Relaxed surfaces of CaCo4N4 (I4/m)

Miller indices refer to the conventional cell with roughly a = 7.6 Å, c = 3.0 Å. A slab's termination, or an adsorbate's site, needn't be the most stable one. Unless it was free, the lattice is the bulk crystal's, which may come from another functional.

A (100) slab (6 Ca, 24 Co and 24 N atoms), relaxed in r2SCAN:
54
Lattice="5.9368 0 0 -2.9305 7.7828 0 0 0 26.7505" pbc="T T F"
N -0.012 4.365 7.828
N 2.956 4.364 7.827
Co -0.02 2.647 8.361
Co 2.948 2.647 8.361
N 1.475 1.652 8.653
N 4.444 1.653 8.653
Co -1.498 4.585 8.739
Co 1.472 4.585 8.739
Ca 0.02 7.696 9.554
Ca 2.988 7.696 9.554
N -1.481 5.814 10.047
N 1.487 5.814 10.047
Co 1.465 2.624 10.401
Co 4.433 2.624 10.4
Co 0.019 4.946 10.854
Co 2.987 4.946 10.854
N 1.49 0.666 11.346
N 4.458 0.666 11.346
N -0.015 3.11 11.469
N 2.954 3.11 11.469
Co 0.01 1.307 12.308
Co 2.979 1.306 12.308
Co -1.476 6.893 12.355
Co 1.493 6.893 12.355
N 0.019 5.779 12.629
N 2.988 5.779 12.629
Ca 1.521 3.82 13.39
Ca 4.49 3.82 13.389
N 0.054 1.861 14.151
N 3.022 1.861 14.151
Co 1.548 0.747 14.424
Co 4.517 0.747 14.424
Co 0.064 6.333 14.471
Co 3.032 6.333 14.472
N 0.09 4.53 15.311
N 3.058 4.529 15.311
N -1.416 6.974 15.433
N 1.552 6.974 15.433
Co 0.056 2.693 15.926
Co 3.025 2.693 15.926
Co -1.389 5.018 16.379
Co 1.579 5.017 16.379
N 1.556 1.826 16.734
N 4.525 1.826 16.734
Ca -2.876 7.727 17.225
Ca 0.093 7.727 17.225
Co 1.572 3.056 18.042
Co 4.54 3.056 18.042
N -1.4 5.988 18.126
N 1.569 5.988 18.126
Co 0.096 4.994 18.418
Co 3.064 4.994 18.417
N 0.087 3.279 18.953
N 3.055 3.28 18.954
